Relaxed point defects in Mn3CoSi4 (R3)

Each is one defect in a periodic cell, named by the atoms that it adds and removes. Nearby atoms may have rearranged, and its site needn't be the most stable one. Unless it was free, the lattice is the bulk crystal's, which may come from another functional.

One interstitial Br atom (BrCo8Mn24Si32, net moment 46.1 μB), relaxed in r2SCAN with the lattice free:
65
Lattice="6.4298 3.7257 5.2811 -6.4526 3.7151 5.3168 -0.0206 -7.437 5.2962" pbc="T T T"
Br 0.028 0.05 1.623
Mn -2.366 0.586 2.554
Mn 0.718 -2.286 2.655
Si -0.655 2.312 3.439
Si -1.789 -1.644 3.455
Si 1.853 0.085 3.986
Co -0.356 0.032 4.218
Si -3.232 1.921 4.285
Si 3.287 2.004 4.423
Si -0.206 -3.61 4.469
Mn 0.789 -5.817 5.139
Mn 1.512 -1.905 5.25
Mn 3.872 -0.402 5.206
Mn 0.924 2.269 5.225
Mn -2.451 -3.118 5.264
Mn -2.658 -0.411 5.279
Mn -1.542 3.669 5.259
Si -1.717 -5.227 5.859
Si 5.332 1.261 5.864
Si -0.702 -1.506 6.041
Si -4.936 0.244 6.046
Si 2.593 4.04 5.954
Si -1.065 1.346 6.064
Si 2.083 -4.068 6.269
Si 1.699 0.215 6.311
Co -3.313 1.895 6.434
Co -0.133 -3.673 6.774
Co 3.221 1.903 6.776
Si 3.181 -1.85 7.019
Si -3.375 -1.839 7.017
Si -0.002 3.678 7.023
Mn -2.591 -4.142 7.795
Mn 3.888 -4.115 7.843
Mn 4.784 -0.038 7.828
Mn 1.546 -5.606 7.889
Mn 0.805 -1.336 7.91
Mn -1.778 -0.017 7.923
Mn 0.687 1.471 7.901
Mn -2.438 4.187 7.911
Si -4.915 -3.455 8.589
Si -1.012 -2.482 8.649
Si -3.369 1.901 8.641
Si 2.151 3.166 8.63
Si 1.609 -3.461 8.724
Si 5.319 -2.44 8.659
Si 2.534 0.401 8.746
Si -1.096 2.085 9.112
Co -3.152 -2.045 9.248
Si -4.277 -0.179 9.22
Co 3.144 -1.778 9.289
Co 0.03 3.949 9.273
Si -0.078 -0.063 9.718
Mn 0.85 6.163 10.418
Mn 4.785 -3.753 10.506
Mn 0.626 -2.304 10.54
Mn -2.425 0.539 10.5
Mn 1.41 1.832 10.507
Si -3.781 -3.306 11.186
Si 2.113 -0.541 11.238
Si -1.688 -1.557 11.283
Si -0.786 2.103 11.49
Co -0.058 -0.032 12.01
Mn 1.594 -1.94 13.097
Mn 0.728 2.403 13.17
Si -0.664 -1.407 13.881
